Relaxed surfaces of Mg2CdTeSe2 (Cmc21)

Miller indices refer to the conventional cell with roughly a = 13.2 Å, b = 7.6 Å, c = 7.2 Å. A slab's termination, or an adsorbate's site, needn't be the most stable one. Unless it was free, the lattice is the bulk crystal's, which may come from another functional.

A (100) slab (4 Cd, 8 Mg, 8 Se and 4 Te atoms), relaxed in r2SCAN+rVV10 with the first 8 atoms held:
24
Lattice="7.0644 0 0 0 7.4976 0 0 0 25.1944" pbc="T T F"
Mg 7.06 2.58 11.406
Mg 3.527 4.917 11.406
Se 4.487 2.538 11.463
Se 0.955 4.96 11.463
Te 0.889 1.347 13.731
Cd 3.709 1.376 13.731
Cd 0.177 6.121 13.731
Te 4.421 6.15 13.731
Te 4.33 2.21 6.95
Te 0.798 5.288 6.95
Cd 6.898 2.829 7.686
Cd 3.366 4.669 7.686
Mg 3.567 1.191 9.425
Mg 0.035 6.307 9.425
Se 0.962 1.231 9.462
Se 4.494 6.266 9.462
Se 4.498 2.526 16.011
Se 0.966 4.971 16.011
Mg 0.034 2.567 16.12
Mg 3.566 4.931 16.12
Mg 3.283 0.839 17.495
Mg 6.815 6.659 17.495
Se 0.907 1.28 18.113
Se 4.439 6.218 18.113

A (110) slab (4 Cd, 8 Mg, 8 Se and 4 Te atoms), relaxed in r2SCAN+rVV10:
24
Lattice="7.0644 0 0 0 7.5392 0 0 0 25.2415" pbc="T T F"
Te 0.866 6.146 6.997
Se 4.478 1.44 7.078
Mg 6.839 0.985 7.728
Cd 3.408 6.759 7.82
Mg 3.603 2.629 9.133
Se 1.013 2.543 9.313
Mg 0.075 4.962 9.369
Se 4.537 5.008 9.464
Te 4.49 1.199 11.398
Cd 0.261 1.187 11.494
Se 1.021 6.162 11.474
Mg 3.601 6.094 11.604
Mg 0.069 5.173 13.637
Cd 3.794 2.542 13.747
Te 0.958 2.529 13.843
Se 4.554 5.106 13.767
Se 1.005 6.26 15.777
Se 4.546 1.185 15.929
Mg 3.607 6.306 15.872
Mg 0.07 1.099 16.108
Cd 6.94 4.509 17.422
Mg 3.307 2.743 17.514
Se 0.945 2.288 18.164
Te 4.399 5.122 18.244

A (310) slab (6 Cd, 12 Mg, 12 Se and 6 Te atoms), relaxed in r2SCAN+rVV10:
36
Lattice="7.0644 0 0 0 13.0103 0 0 0 23.3435" pbc="T T F"
Te 4.304 8.611 6.87
Se 4.43 0.097 7.037
Se 4.468 4.352 7.199
Mg 6.744 0.182 7.833
Cd 6.812 8.571 7.842
Mg 6.776 4.328 8.042
Mg 3.636 2.195 8.228
Mg 3.641 6.401 8.436
Cd 3.866 10.925 8.385
Se 1.03 2.209 8.516
Te 0.991 10.924 8.638
Se 1.016 6.42 8.666
Te 4.536 2.069 10.912
Se 4.592 6.602 10.876
Se 4.573 10.806 11.02
Cd 0.301 2.035 11.127
Mg 0.108 6.657 11.08
Mg 0.077 10.827 11.286
Mg 3.609 8.664 12.057
Cd 3.833 4.446 12.216
Se 1.04 8.686 12.323
Mg 3.64 12.834 12.263
Te 1.004 4.412 12.432
Se 1.06 12.889 12.468
Se 4.548 0.061 14.678
Te 4.523 8.567 14.705
Se 4.562 4.272 14.828
Mg 0.109 0.08 14.908
Cd 0.334 8.566 14.959
Mg 0.104 4.286 15.116
Mg 3.244 2.153 15.302
Mg 3.212 6.299 15.51
Cd 3.28 10.92 15.501
Se 0.936 2.129 16.145
Se 0.897 6.384 16.307
Te 0.771 10.88 16.473

A (010) slab (6 Cd, 12 Mg, 12 Se and 6 Te atoms), relaxed in r2SCAN+rVV10:
36
Lattice="7.0644 0 0 0 13.0823 0 0 0 23.2896" pbc="T T F"
Se 0.894 2.274 7.049
Te 0.802 6.541 7.006
Se 0.894 10.808 7.049
Mg 3.224 2.315 7.801
Mg 3.224 10.768 7.801
Cd 3.294 6.541 8.032
Cd 0.356 0 8.228
Mg 0.107 4.263 8.434
Mg 0.107 8.819 8.434
Te 4.539 0 8.453
Se 4.546 4.303 8.645
Se 4.546 8.779 8.645
Se 1.056 4.295 10.879
Se 1.056 8.788 10.879
Te 0.983 0 11.026
Mg 3.635 4.21 11.07
Mg 3.635 8.872 11.07
Cd 3.805 0 11.21
Cd 0.273 6.541 12.079
Mg 0.103 2.331 12.22
Mg 0.103 10.751 12.22
Te 4.516 6.541 12.263
Se 4.588 2.246 12.411
Se 4.588 10.836 12.411
Se 1.014 2.238 14.644
Se 1.014 10.845 14.644
Te 1.007 6.541 14.837
Mg 3.64 2.278 14.856
Mg 3.64 10.804 14.856
Cd 3.889 6.541 15.061
Cd 6.826 0 15.257
Mg 6.756 4.226 15.488
Mg 6.756 8.856 15.488
Se 4.426 4.267 16.241
Se 4.426 8.815 16.241
Te 4.334 0 16.284
